Relaxed structures: Pm-3m CuAu3(110) on Fdd2 Ba3P4(010)

6 cells of CuAu3(110) on 3 of Ba3P4(010), with [001] along [101]; the film is strained by +3.3% and −1.9% in the plane and −0.2% along its normal. The learned potential PET-MAD placed the film on the substrate, for up to three pairs of terminations. DFT then relaxed up to 6 Å on each side of the interface, with the rest of the substrate held and the rest of the film rigid, and the same atoms of each slab alone.

The interface (90 Au, 45 Ba, 30 Cu and 60 P atoms), relaxed in r2SCAN+rVV10:
225
Lattice="3.0919 7.4118 0 -15.4596 7.4118 0 0 0 50.4" pbc="T T F"
Ba -4.43 3.88 7.471
P -7.542 5.068 7.538
P -1.358 5.068 7.538
Ba -13.706 11.292 7.471
Ba -7.522 11.292 7.471
P -10.634 12.479 7.538
P -12.39 8.542 8.814
P -6.206 8.542 8.814
P -0.022 8.542 8.814
P -12.406 6.246 8.869
P -6.222 6.246 8.869
P -0.038 6.246 8.869
Ba -9.234 7.273 9.1
Ba -3.05 7.273 9.1
Ba -12.326 14.685 9.1
P -4.471 2.287 10.213
P -13.747 9.699 10.213
P -7.563 9.699 10.213
Ba -1.422 3.569 10.413
Ba -10.697 10.981 10.413
Ba -4.513 10.981 10.413
Ba -12.314 7.348 11.966
Ba -6.131 7.348 11.966
Ba 0.053 7.348 11.966
P -9.14 5.961 12.071
P -2.956 5.961 12.071
P -12.232 13.373 12.071
P -7.768 4.859 13.42
P -1.584 4.859 13.42
P -10.86 12.271 13.42
P -1.584 2.552 13.533
Ba -4.635 3.706 13.477
P -10.86 9.964 13.533
P -4.676 9.964 13.533
Ba -13.911 11.118 13.477
Ba -7.727 11.118 13.477
P -2.962 1.435 14.87
P -12.238 8.847 14.87
P -6.054 8.847 14.87
Ba -15.406 7.489 14.954
Ba -9.222 7.489 14.954
Ba -3.039 7.489 14.954
Ba -7.676 3.784 16.554
Ba -1.493 3.784 16.554
P -10.692 5.141 16.638
P -4.508 5.141 16.638
P 1.676 5.141 16.638
Ba -10.768 11.195 16.554
P -9.314 6.258 17.975
P -3.13 6.258 17.975
Ba -12.365 7.412 18.031
Ba -6.181 7.412 18.031
Ba 0.003 7.412 18.031
P -12.406 13.67 17.975
P -0.038 1.153 18.087
P -9.314 8.565 18.087
P -3.13 8.565 18.087
P -1.416 2.271 19.424
P -10.692 9.683 19.424
P -4.508 9.683 19.424
Ba -4.584 3.628 19.509
Ba -13.86 11.04 19.509
Ba -7.676 11.04 19.509
Ba -9.222 7.334 21.108
Ba -3.039 7.334 21.108
Ba -12.314 14.746 21.108
P -12.238 5.977 21.192
P -6.054 5.977 21.192
P 0.13 5.977 21.192
P -4.676 4.859 22.529
P 1.508 4.859 22.529
P -7.768 12.271 22.529
P -4.676 2.552 22.642
Ba -7.727 3.706 22.585
Ba -1.543 3.706 22.585
P -13.952 9.964 22.642
P -7.768 9.964 22.642
Ba -10.819 11.118 22.585
P -9.18 8.854 23.94
P 0.114 1.435 23.968
Ba -6.17 7.513 23.969
P -2.946 8.844 24.002
Ba 0.104 7.44 24.141
Ba -12.299 7.495 24.057
Ba -7.714 11.184 25.625
Ba -4.471 3.757 25.652
P -7.622 5.14 25.746
Ba -13.868 11.156 25.677
P -1.351 5.08 25.928
P -10.68 12.565 25.904
P -6.141 6.3 26.866
P -6.212 8.6 26.931
P -12.248 8.602 27.043
P -12.286 6.328 27.052
Ba -3.085 7.377 27.144
P 0.054 8.429 27.224
P -0.13 6.192 27.48
Ba -9.227 7.093 27.791
Ba -12.37 14.516 27.755
Ba -4.32 10.713 28.392
P -13.583 9.621 28.494
P -7.464 9.627 28.461
P -4.309 2.258 28.56
Ba -1.145 3.361 28.739
Ba -10.466 10.786 28.668
Au -6.103 6.211 29.219
Au -12.357 6.218 29.455
Cu -1.078 6.46 29.68
Au -7.018 11.48 30.118
Cu -13.828 8.329 30.355
Au -2.63 8.584 30.437
Cu -6.728 8.769 30.419
Cu -12.979 10.838 30.351
Au -3.619 6.056 30.487
Cu -3.447 2.658 30.615
Au 1.045 5.509 30.822
Cu -7.968 5.243 30.899
Au -11.608 13.135 30.871
Au -0.847 0.626 30.972
Au -10.136 6.716 31.028
Au -5.532 4.085 31.05
Au -9.155 9.271 31.152
Au -1.76 4.48 31.715
Au -11.765 8.929 31.741
Au -4.795 10.056 31.71
Au 0.46 2.884 31.846
Au -0.259 7.774 31.836
Au -9.143 12.146 31.85
Au -6.171 6.725 31.871
Au -12.64 11.58 32.948
Au -14.111 7.79 32.958
Au -3.824 3.031 33.098
Au -2.47 6.829 33.092
Au -7.221 9.119 33.053
Au -9.041 5.462 33.247
Cu -1.425 1.785 33.293
Cu -6.548 4.307 33.346
Cu 0.259 5.409 33.292
Cu -11.56 6.761 33.33
Cu -10.157 10.339 33.327
Cu -4.716 8.086 33.371
Au 2.367 6.669 34.435
Au -8.025 11.548 34.432
Au -4.389 5.469 34.458
Au -9.462 7.992 34.465
Au -2.737 9.244 34.531
Au -10.587 12.838 34.455
Au 0.829 2.959 34.589
Au -1.813 4.266 34.572
Au -6.945 6.714 34.568
Au -0.263 7.88 34.59
Au -12.149 9.125 34.563
Au -5.411 10.436 34.599
Au -1.234 1.719 35.961
Cu -3.811 2.955 35.961
Au -6.388 4.19 35.961
Cu -8.964 5.425 35.961
Au 0.312 5.425 35.961
Au -11.541 6.661 35.961
Cu -2.265 6.661 35.961
Cu -14.117 7.896 35.961
Au -4.842 7.896 35.961
Cu -7.418 9.131 35.961
Au -9.995 10.367 35.961
Cu -12.572 11.602 35.961
Au 0.827 2.955 37.372
Au -1.75 4.19 37.372
Au -4.326 5.425 37.372
Au -6.903 6.661 37.372
Au 2.373 6.661 37.372
Au -9.48 7.896 37.372
Au -0.204 7.896 37.372
Au -12.056 9.131 37.372
Au -2.78 9.131 37.372
Au -5.357 10.367 37.372
Au -7.934 11.602 37.372
Au -10.51 12.837 37.372
Cu -1.236 1.722 38.782
Au -3.811 2.954 38.789
Cu -6.39 4.193 38.782
Au -8.964 5.424 38.789
Cu 0.309 5.428 38.782
Cu -11.543 6.663 38.782
Au -2.265 6.659 38.789
Au -14.118 7.895 38.789
Cu -4.844 7.899 38.782
Au -7.418 9.13 38.789
Cu -9.997 10.369 38.782
Au -12.572 11.601 38.789
Au 0.811 2.955 40.158
Au -1.735 4.187 40.162
Au -4.342 5.426 40.158
Au -6.888 6.657 40.162
Au 2.357 6.661 40.158
Au -9.495 7.896 40.158
Au -0.189 7.893 40.162
Au -12.041 9.128 40.162
Au -2.796 9.132 40.158
Au -5.342 10.363 40.162
Au -7.949 11.602 40.158
Au -10.495 12.834 40.162
Au -1.231 1.716 41.66
Cu -3.805 2.955 41.655
Au -6.384 4.186 41.66
Cu -8.958 5.425 41.655
Au 0.315 5.422 41.66
Au -11.537 6.657 41.66
Cu -2.259 6.661 41.655
Cu -14.112 7.896 41.655
Au -4.838 7.892 41.66
Cu -7.412 9.131 41.655
Au -9.991 10.363 41.66
Cu -12.566 11.602 41.655
Au 0.913 2.953 42.943
Au -1.816 4.178 42.947
Au -4.24 5.424 42.943
Au -6.969 6.649 42.947
Au 2.459 6.659 42.943
Au -9.394 7.895 42.943
Au -0.27 7.884 42.947
Au -12.122 9.12 42.947
Au -2.695 9.13 42.943
Au -5.423 10.355 42.947
Au -7.848 11.601 42.943
Au -10.576 12.825 42.947

The strained slab of Pm-3m CuAu3(110) alone (90 Au and 30 Cu atoms), relaxed in r2SCAN+rVV10:
120
Lattice="3.0919 7.4118 0 -15.4596 7.4118 0 0 0 25.6" pbc="T T F"
Au -1.234 1.743 6.574
Au -6.387 4.214 6.574
Au 0.312 5.449 6.574
Au -11.54 6.685 6.574
Au -4.841 7.92 6.574
Au -9.994 10.391 6.574
Cu -3.81 2.978 6.685
Cu -8.963 5.449 6.685
Cu -2.264 6.684 6.685
Cu -14.116 7.919 6.685
Cu -7.417 9.155 6.685
Cu -12.57 11.625 6.685
Au 0.856 2.977 7.723
Au -1.778 4.216 7.724
Au -4.297 5.448 7.723
Au -6.931 6.686 7.724
Au 2.402 6.683 7.723
Au -9.45 7.918 7.723
Au -0.232 7.922 7.724
Au -12.084 9.157 7.724
Au -2.751 9.154 7.723
Au -5.385 10.392 7.724
Au -7.904 11.624 7.723
Au -10.538 12.863 7.724
Cu -1.235 1.746 9.252
Au -3.812 2.98 9.275
Cu -6.389 4.216 9.252
Au -8.965 5.451 9.275
Cu 0.311 5.452 9.252
Cu -11.542 6.687 9.252
Au -2.266 6.686 9.275
Au -14.118 7.921 9.275
Cu -4.843 7.922 9.252
Au -7.419 9.157 9.275
Cu -9.996 10.393 9.252
Au -12.572 11.627 9.275
Au 0.812 2.98 10.62
Au -1.736 4.218 10.62
Au -4.341 5.45 10.62
Au -6.89 6.688 10.62
Au 2.358 6.686 10.62
Au -9.495 7.921 10.62
Au -0.19 7.923 10.62
Au -12.043 9.159 10.62
Au -2.795 9.156 10.62
Au -5.344 10.394 10.62
Au -7.949 11.627 10.62
Au -10.497 12.865 10.62
Au -1.236 1.747 12.04
Cu -3.813 2.983 12.04
Au -6.39 4.218 12.04
Cu -8.966 5.453 12.04
Au 0.31 5.453 12.04
Au -11.543 6.689 12.04
Cu -2.267 6.688 12.04
Cu -14.119 7.924 12.04
Au -4.844 7.924 12.04
Cu -7.42 9.159 12.04
Au -9.997 10.394 12.04
Cu -12.573 11.63 12.04
Au 0.825 2.983 13.451
Au -1.752 4.218 13.451
Au -4.328 5.453 13.451
Au -6.905 6.689 13.451
Au 2.371 6.688 13.451
Au -9.482 7.924 13.451
Au -0.206 7.924 13.451
Au -12.058 9.159 13.451
Au -2.782 9.159 13.451
Au -5.359 10.394 13.451
Au -7.935 11.63 13.451
Au -10.512 12.865 13.451
Cu -1.238 1.75 14.862
Au -3.813 2.981 14.868
Cu -6.392 4.221 14.862
Au -8.966 5.452 14.868
Cu 0.308 5.456 14.862
Cu -11.545 6.691 14.862
Au -2.267 6.687 14.868
Au -14.12 7.922 14.868
Cu -4.846 7.926 14.862
Au -7.42 9.158 14.868
Cu -9.999 10.397 14.862
Au -12.574 11.628 14.868
Au 0.809 2.983 16.237
Au -1.737 4.215 16.241
Au -4.344 5.453 16.237
Au -6.89 6.685 16.241
Au 2.355 6.689 16.237
Au -9.497 7.924 16.237
Au -0.191 7.92 16.241
Au -12.043 9.156 16.241
Au -2.798 9.159 16.237
Au -5.344 10.391 16.241
Au -7.951 11.63 16.237
Au -10.497 12.862 16.241
Au -1.233 1.744 17.739
Cu -3.807 2.982 17.734
Au -6.386 4.214 17.739
Au 0.313 5.449 17.739
Cu -8.96 5.453 17.734
Au -11.539 6.685 17.739
Cu -2.261 6.688 17.734
Cu -14.114 7.924 17.734
Au -4.84 7.92 17.739
Cu -7.414 9.159 17.734
Au -9.993 10.391 17.739
Cu -12.568 11.63 17.734
Au 0.911 2.981 19.021
Au -1.818 4.206 19.026
Au -4.242 5.452 19.021
Au -6.971 6.677 19.026
Au 2.457 6.687 19.021
Au -9.396 7.923 19.021
Au -0.272 7.912 19.026
Au -12.124 9.147 19.026
Au -2.696 9.158 19.021
Au -5.425 10.383 19.026
Au -7.85 11.629 19.021
Au -10.578 12.853 19.026

The interface (90 Au, 45 Ba, 30 Cu and 60 P atoms), relaxed in r2SCAN+rVV10:
225
Lattice="3.0919 7.4118 0 -15.4596 7.4118 0 0 0 50.4" pbc="T T F"
Ba -4.43 3.88 7.409
Ba -13.706 11.292 7.409
Ba -7.522 11.292 7.409
P -7.542 5.068 7.477
P -1.358 5.068 7.477
P -10.634 12.479 7.477
P -12.406 6.246 8.807
P -6.222 6.246 8.807
P -0.038 6.246 8.807
P -12.39 8.542 8.752
P -6.206 8.542 8.752
P -0.022 8.542 8.752
Ba -9.234 7.273 9.038
Ba -3.05 7.273 9.038
Ba -12.326 14.685 9.038
P -4.471 2.287 10.151
P -13.747 9.699 10.151
P -7.563 9.699 10.151
Ba -1.422 3.569 10.352
Ba -10.697 10.981 10.352
Ba -4.513 10.981 10.352
Ba -12.314 7.348 11.904
Ba -6.131 7.348 11.904
Ba 0.053 7.348 11.904
P -9.14 5.961 12.009
P -2.956 5.961 12.009
P -12.232 13.373 12.009
Ba -4.635 3.706 13.415
P -7.768 4.859 13.359
P -1.584 4.859 13.359
Ba -13.911 11.118 13.415
Ba -7.727 11.118 13.415
P -10.86 12.271 13.359
P -1.584 2.552 13.471
P -10.86 9.964 13.471
P -4.676 9.964 13.471
P -2.962 1.435 14.808
P -12.238 8.847 14.808
P -6.054 8.847 14.808
Ba -15.406 7.489 14.893
Ba -9.222 7.489 14.893
Ba -3.039 7.489 14.893
Ba -7.676 3.784 16.492
Ba -1.493 3.784 16.492
Ba -10.768 11.195 16.492
P -10.692 5.141 16.576
P -4.508 5.141 16.576
P 1.676 5.141 16.576
P -9.314 6.258 17.913
P -3.13 6.258 17.913
P -12.406 13.67 17.913
P -0.038 1.153 18.026
Ba -12.365 7.412 17.969
Ba -6.181 7.412 17.969
Ba 0.003 7.412 17.969
P -9.314 8.565 18.026
P -3.13 8.565 18.026
P -1.416 2.271 19.362
Ba -4.584 3.628 19.447
P -10.692 9.683 19.362
P -4.508 9.683 19.362
Ba -13.86 11.04 19.447
Ba -7.676 11.04 19.447
Ba -9.222 7.334 21.046
Ba -3.039 7.334 21.046
Ba -12.314 14.746 21.046
P -12.238 5.977 21.131
P -6.054 5.977 21.131
P 0.13 5.977 21.131
Ba -7.727 3.706 22.524
Ba -1.543 3.706 22.524
P -4.676 4.859 22.467
P 1.508 4.859 22.467
Ba -10.819 11.118 22.524
P -7.768 12.271 22.467
P -4.676 2.552 22.58
P -13.952 9.964 22.58
P -7.768 9.964 22.58
P 0.122 1.431 23.91
P -9.148 8.848 23.905
P -2.985 8.858 23.919
Ba -0.013 7.444 23.988
Ba -12.232 7.503 24.001
Ba -6.158 7.497 24.08
Ba -4.54 3.875 25.514
Ba -13.861 11.104 25.647
Ba -7.626 11.199 25.575
P -10.652 12.503 25.66
P -1.36 5.044 25.857
P -7.526 5.216 25.937
Ba 3.063 7.36 26.926
P 0.07 8.575 26.937
P -12.348 6.232 26.981
P 0.032 6.245 27.076
P -6.115 8.648 27.142
P -6.115 6.385 27.225
P -12.402 8.462 27.165
Ba -3.005 7.297 27.409
Ba -9.367 7.118 27.765
P -4.318 2.373 28.174
P -7.646 9.706 28.38
Ba -4.118 10.852 28.64
Ba -10.553 11.166 28.595
P -13.842 9.236 28.672
Ba -1.28 3.379 28.766
Au -0.368 6.327 29.483
Au -7.244 11.67 29.668
Au -5.344 7.074 30.023
Au -14.733 7.392 30.238
Au -4.329 2.139 30.499
Au -2.89 5.678 30.524
Au -12.287 6.213 30.512
Au -7.911 8.618 30.481
Au -13.089 10.502 30.527
Au 1.204 8.251 30.649
Au -10.829 8.764 30.736
Au -9.615 6.414 31.174
Au 1.758 5.653 31.349
Au -8.13 4.126 31.381
Au -3.441 8.258 31.65
Cu -7.133 6.427 31.742
Au -5.189 4.557 31.77
Au -9.021 10.884 31.835
Cu -11.271 12.221 31.782
Cu -0.954 7.034 31.899
Au 0.029 2.22 32.038
Cu -2.45 3.358 31.989
Cu -5.891 9.124 32.014
Cu -12.996 8.32 32.1
Au -0.329 4.73 33.093
Au -8.273 8.238 33.235
Au -1.341 9.381 33.229
Au -11.832 14.36 33.248
Au -2.966 5.649 33.302
Au -12.275 5.927 33.282
Au -13.276 10.877 33.264
Au -5.349 6.975 33.402
Au 1.166 8.131 33.38
Au -10.786 9.454 33.376
Au -3.836 10.447 33.441
Au -6.858 11.909 33.383
Au -7.646 5.73 34.595
Au -2.421 3.268 34.726
Cu -5.053 4.527 34.713
Cu 1.641 5.755 34.732
Cu -10.202 6.99 34.697
Au -0.937 6.963 34.731
Au -6.131 9.46 34.693
Cu -8.727 10.649 34.738
Au -11.225 11.965 34.74
Cu 0.121 2.088 34.752
Cu -3.411 8.166 34.773
Au -12.845 8.263 34.753
Au -0.424 4.524 36.126
Au -3.001 5.76 36.126
Au -5.577 6.995 36.126
Au -8.154 8.23 36.126
Au 1.122 8.23 36.126
Au -10.731 9.466 36.126
Au -1.455 9.466 36.126
Au -13.307 10.701 36.126
Au -4.031 10.701 36.126
Au -6.608 11.936 36.126
Au -9.185 13.171 36.126
Au -11.761 14.407 36.126
Au 0.091 2.054 37.537
Cu -2.485 3.289 37.537
Au -5.062 4.524 37.537
Cu -7.639 5.76 37.537
Au 1.637 5.76 37.537
Au -10.215 6.995 37.537
Cu -0.939 6.995 37.537
Cu -12.792 8.23 37.537
Au -3.516 8.23 37.537
Cu -6.093 9.466 37.537
Au -8.669 10.701 37.537
Cu -11.246 11.936 37.537
Au -0.412 4.52 38.951
Au -3.01 5.759 38.953
Au -5.565 6.991 38.951
Au -8.163 8.229 38.953
Au 1.134 8.226 38.951
Au -10.718 9.461 38.951
Au -1.464 9.465 38.953
Au -13.317 10.7 38.953
Au -4.019 10.696 38.951
Au -6.617 11.935 38.953
Au -9.172 13.167 38.951
Au -11.771 14.406 38.953
Cu 0.091 2.052 40.307
Au -2.484 3.285 40.28
Cu -5.062 4.522 40.307
Au -7.637 5.756 40.28
Cu 1.637 5.758 40.307
Cu -10.215 6.993 40.307
Au -0.938 6.991 40.28
Au -12.79 8.226 40.28
Cu -3.516 8.228 40.307
Au -6.091 9.462 40.28
Cu -8.669 10.699 40.307
Au -11.244 11.932 40.28
Au -0.452 4.523 41.86
Au -2.969 5.753 41.861
Au -5.605 6.993 41.86
Au -8.122 8.224 41.861
Au 1.094 8.229 41.86
Au -10.759 9.464 41.86
Au -1.423 9.459 41.861
Au -13.275 10.695 41.861
Au -4.06 10.699 41.86
Au -6.576 11.93 41.861
Au -9.213 13.17 41.86
Au -11.729 14.401 41.861
Cu -2.481 3.285 42.881
Cu -7.635 5.756 42.881
Cu -0.935 6.991 42.881
Cu -12.788 8.226 42.881
Cu -6.089 9.461 42.881
Cu -11.242 11.932 42.881
Au 0.094 2.051 43.004
Au -5.059 4.521 43.004
Au 1.64 5.757 43.004
Au -10.213 6.992 43.004
Au -3.513 8.227 43.004
Au -8.667 10.698 43.004

The strained slab of Pm-3m CuAu3(110) alone (90 Au and 30 Cu atoms), relaxed in r2SCAN+rVV10:
120
Lattice="3.0919 7.4118 0 -15.4596 7.4118 0 0 0 25.6" pbc="T T F"
Au -0.467 4.549 6.564
Au -2.896 5.774 6.564
Au -5.617 7.024 6.564
Au -8.053 8.235 6.564
Au 1.081 8.256 6.563
Au -10.772 9.489 6.563
Au -1.354 9.468 6.564
Au -13.204 10.709 6.564
Au -4.076 10.722 6.564
Au -6.505 11.948 6.564
Au -9.224 13.197 6.562
Au -11.657 14.415 6.564
Cu -2.459 3.309 7.849
Cu -11.215 11.954 7.849
Au 0.12 2.072 7.862
Au -5.033 4.542 7.854
Cu -7.607 5.777 7.851
Au 1.667 5.777 7.86
Au -10.187 7.013 7.865
Cu -0.908 7.013 7.854
Cu -12.763 8.249 7.853
Au -3.487 8.249 7.87
Cu -6.067 9.485 7.853
Au -8.639 10.718 7.859
Au -0.383 4.55 9.342
Au -2.988 5.772 9.342
Au -5.538 7.015 9.342
Au -8.139 8.249 9.343
Au 1.162 8.253 9.342
Au -10.69 9.491 9.342
Au -1.439 9.488 9.343
Au -13.293 10.718 9.343
Au -3.99 10.729 9.342
Au -6.594 11.951 9.342
Au -9.145 13.194 9.342
Au -11.747 14.424 9.343
Cu 0.118 2.075 10.723
Au -2.456 3.31 10.715
Cu -5.036 4.547 10.723
Au -7.614 5.782 10.715
Cu 1.663 5.783 10.723
Cu -10.19 7.018 10.723
Au -0.915 7.018 10.713
Au -12.765 8.252 10.714
Cu -3.49 8.252 10.723
Au -6.064 9.487 10.714
Cu -8.644 10.725 10.723
Au -11.22 11.958 10.714
Au -0.398 4.548 12.149
Au -2.975 5.783 12.149
Au -5.551 7.019 12.149
Au -8.128 8.254 12.149
Au 1.148 8.254 12.149
Au -10.705 9.489 12.149
Au -1.429 9.489 12.149
Au -13.281 10.724 12.149
Au -4.005 10.724 12.149
Au -6.582 11.96 12.149
Au -9.159 13.195 12.149
Au -11.735 14.43 12.149
Au 0.117 2.077 13.559
Cu -2.459 3.312 13.559
Au -5.036 4.548 13.559
Cu -7.613 5.783 13.559
Au 1.663 5.783 13.559
Au -10.189 7.018 13.559
Cu -0.914 7.018 13.559
Cu -12.766 8.254 13.559
Au -3.49 8.254 13.559
Cu -6.067 9.489 13.559
Au -8.643 10.724 13.559
Cu -11.22 11.96 13.559
Au -0.386 4.543 14.974
Au -2.984 5.782 14.975
Au -5.539 7.014 14.974
Au 1.16 8.249 14.974
Au -8.137 8.253 14.975
Au -10.692 9.485 14.974
Au -1.438 9.488 14.975
Au -13.291 10.723 14.975
Au -3.993 10.72 14.974
Au -6.591 11.959 14.975
Au -9.146 13.191 14.974
Au -11.745 14.429 14.975
Cu 0.117 2.075 16.33
Au -2.458 3.309 16.302
Cu -5.036 4.546 16.33
Au -7.611 5.779 16.302
Cu 1.663 5.781 16.33
Cu -10.189 7.016 16.33
Au -0.912 7.015 16.302
Au -12.764 8.25 16.302
Cu -3.49 8.252 16.33
Au -6.065 9.485 16.302
Cu -8.643 10.723 16.33
Au -11.218 11.956 16.302
Au -0.426 4.546 17.883
Au -2.943 5.777 17.884
Au -5.58 7.017 17.883
Au -8.096 8.248 17.884
Au 1.12 8.252 17.883
Au -10.733 9.487 17.883
Au -1.397 9.483 17.884
Au -13.249 10.718 17.884
Au -4.034 10.723 17.883
Au -6.55 11.954 17.884
Au -9.187 13.193 17.883
Au -11.703 14.424 17.884
Cu -2.455 3.308 18.904
Cu -7.609 5.779 18.904
Cu -0.91 7.014 18.904
Cu -12.762 8.25 18.904
Cu -6.063 9.485 18.904
Cu -11.216 11.956 18.904
Au 0.12 2.074 19.027
Au -5.034 4.545 19.027
Au 1.666 5.78 19.027
Au -10.187 7.016 19.027
Au -3.488 8.251 19.027
Au -8.641 10.722 19.027

The interface (90 Au, 45 Ba, 30 Cu and 60 P atoms), relaxed in r2SCAN+rVV10:
225
Lattice="3.0919 7.4118 0 -15.4596 7.4118 0 0 0 50.4" pbc="T T F"
Ba -4.43 3.88 7.096
Ba -13.706 11.292 7.096
Ba -7.522 11.292 7.096
P -7.542 5.068 7.164
P -1.358 5.068 7.164
P -10.634 12.479 7.164
P -12.39 8.542 8.439
P -6.206 8.542 8.439
P -0.022 8.542 8.439
P -12.406 6.246 8.494
P -6.222 6.246 8.494
P -0.038 6.246 8.494
Ba -9.234 7.273 8.725
Ba -3.05 7.273 8.725
Ba -12.326 14.685 8.725
P -4.471 2.287 9.838
P -13.747 9.699 9.838
P -7.563 9.699 9.838
Ba -1.422 3.569 10.039
Ba -10.697 10.981 10.039
Ba -4.513 10.981 10.039
Ba -12.314 7.348 11.591
Ba -6.131 7.348 11.591
Ba 0.053 7.348 11.591
P -9.14 5.961 11.697
P -2.956 5.961 11.697
P -12.232 13.373 11.697
P -7.768 4.859 13.046
P -1.584 4.859 13.046
P -10.86 12.271 13.046
Ba -4.635 3.706 13.102
Ba -13.911 11.118 13.102
Ba -7.727 11.118 13.102
P -1.584 2.552 13.158
P -10.86 9.964 13.158
P -4.676 9.964 13.158
P -2.962 1.435 14.495
P -12.238 8.847 14.495
P -6.054 8.847 14.495
Ba -15.406 7.489 14.579
Ba -9.222 7.489 14.579
Ba -3.039 7.489 14.579
Ba -7.676 3.784 16.179
Ba -1.493 3.784 16.179
Ba -10.768 11.195 16.179
P -10.692 5.141 16.263
P -4.508 5.141 16.263
P 1.676 5.141 16.263
P -9.314 6.258 17.6
P -3.13 6.258 17.6
P -12.406 13.67 17.6
P -0.038 1.153 17.713
Ba -12.365 7.412 17.656
Ba -6.181 7.412 17.656
Ba 0.003 7.412 17.656
P -9.314 8.565 17.713
P -3.13 8.565 17.713
P -1.416 2.271 19.049
P -10.692 9.683 19.049
P -4.508 9.683 19.049
Ba -4.584 3.628 19.134
Ba -13.86 11.04 19.134
Ba -7.676 11.04 19.134
Ba -9.222 7.334 20.733
Ba -3.039 7.334 20.733
Ba -12.314 14.746 20.733
P -12.238 5.977 20.818
P -6.054 5.977 20.818
P 0.13 5.977 20.818
Ba -7.727 3.706 22.21
Ba -1.543 3.706 22.21
P -4.676 4.859 22.154
P 1.508 4.859 22.154
Ba -10.819 11.118 22.21
P -7.768 12.271 22.154
P -4.676 2.552 22.267
P -13.952 9.964 22.267
P -7.768 9.964 22.267
P 0.122 1.435 23.582
P -9.151 8.847 23.611
P -2.987 8.867 23.597
Ba -0.024 7.45 23.66
Ba -12.302 7.462 23.701
Ba -6.134 7.507 23.708
Ba -4.54 3.923 25.173
Ba -7.581 11.195 25.325
Ba 1.535 3.697 25.395
P -1.419 5.083 25.397
P -10.629 12.412 25.405
P -7.553 5.208 25.496
Ba 3.003 7.349 26.43
P 0.084 8.536 26.645
P -12.335 6.172 26.726
P -0.046 6.246 26.715
P -6.139 6.369 26.799
Ba -3.051 7.445 26.843
Ba -9.296 7.459 26.788
P -6.156 8.621 26.813
P -12.52 8.373 26.912
P -4.355 2.395 27.751
P -7.442 9.788 28.326
Ba -7.284 3.723 28.436
Ba -1.499 3.773 28.446
Ba -10.635 11.12 28.397
P -13.941 8.913 28.586
Au -13.743 11.072 29.523
Au -7.202 12.083 29.532
Au -3.722 5.868 29.691
Au -12.15 14.46 29.703
Au -8.65 8.337 29.808
Au -1.594 9.316 29.956
Cu -6.549 9.664 30.548
Au 0.915 6.001 30.653
Au -10.893 7.125 30.669
Cu -13.311 8.424 30.773
Au -4.128 8.432 30.806
Cu -1.687 6.917 30.92
Cu -8.413 5.954 30.953
Au -0.54 2.17 31.139
Cu -12.09 12.279 31.126
Cu -3.384 3.719 31.238
Au -5.864 4.849 31.164
Au -9.233 10.888 31.218
Au -6.405 7.419 31.992
Au 0.254 8.405 31.963
Au -9.936 13.461 32.034
Au -1.097 4.71 32.123
Au -11.475 9.657 32.053
Au -4.87 10.861 32.083
Au 1.466 3.532 32.401
Au -7.295 12.302 32.448
Au -3.763 6.077 32.504
Au 2.832 7.169 32.494
Au -9.022 8.374 32.526
Au -2.264 9.728 32.535
Au -13.393 8.343 33.609
Au -8.086 5.842 33.705
Cu -10.962 7.146 33.749
Au -1.484 7.097 33.704
Cu -4.238 8.417 33.703
Au -6.733 9.615 33.691
Au -11.742 12.01 33.731
Cu -0.48 2.176 33.829
Au -2.981 3.33 33.768
Cu 0.977 5.846 33.764
Cu -5.615 4.643 33.872
Cu -9.248 10.821 33.87
Au -0.935 4.589 35.102
Au -6.071 7.081 35.072
Au 0.622 8.257 35.066
Au -11.273 9.498 35.087
Au -4.558 10.743 35.076
Au -9.706 13.244 35.098
Au -3.487 5.823 35.218
Au -8.655 8.272 35.22
Au -1.952 9.507 35.23
Au -13.809 10.757 35.18
Au -7.101 12.033 35.188
Au -12.248 14.462 35.204
Au -0.459 2.136 36.554
Cu -3.036 3.372 36.554
Au -5.612 4.607 36.554
Cu -8.189 5.842 36.554
Au 1.087 5.842 36.554
Au -10.766 7.077 36.554
Cu -1.49 7.077 36.554
Cu -13.342 8.313 36.554
Au -4.066 8.313 36.554
Cu -6.643 9.548 36.554
Au -9.22 10.783 36.554
Cu -11.796 12.019 36.554
Au -0.975 4.607 37.965
Au -3.551 5.842 37.965
Au -6.128 7.077 37.965
Au -8.704 8.313 37.965
Au 0.571 8.313 37.965
Au -11.281 9.548 37.965
Au -2.005 9.548 37.965
Au -13.858 10.783 37.965
Au -4.582 10.783 37.965
Au -7.158 12.019 37.965
Au -9.735 13.254 37.965
Au -12.312 14.489 37.965
Cu -0.523 2.144 39.374
Au -2.991 3.354 39.373
Cu -5.676 4.614 39.374
Au -8.145 5.824 39.373
Cu 1.023 5.85 39.374
Cu -10.829 7.085 39.374
Au -1.445 7.059 39.373
Au -13.298 8.295 39.373
Cu -4.13 8.32 39.374
Au -6.599 9.53 39.373
Cu -9.283 10.791 39.374
Au -11.752 12.001 39.373
Au -3.66 5.886 40.66
Au -8.813 8.357 40.66
Au -2.114 9.592 40.66
Au -13.966 10.827 40.66
Au -7.267 12.063 40.66
Au -12.421 14.533 40.66
Au -1.053 4.645 40.993
Au -6.206 7.115 40.993
Au 0.493 8.351 40.993
Au -11.36 9.586 40.993
Au -4.66 10.821 40.993
Au -9.814 13.292 40.993
Cu -3.034 3.359 42.096
Cu -8.187 5.829 42.096
Cu -1.488 7.065 42.096
Cu -13.34 8.3 42.096
Cu -6.641 9.535 42.096
Cu -11.794 12.006 42.096
Au -0.459 2.112 42.215
Au -5.613 4.583 42.215
Au 1.087 5.818 42.215
Au -10.766 7.054 42.215
Au -4.067 8.289 42.215
Au -9.22 10.76 42.215
Au -3.271 5.667 43.321
Au -8.424 8.138 43.321
Au -1.725 9.373 43.321
Au -13.578 10.608 43.321
Au -6.878 11.844 43.321
Au -12.032 14.314 43.321
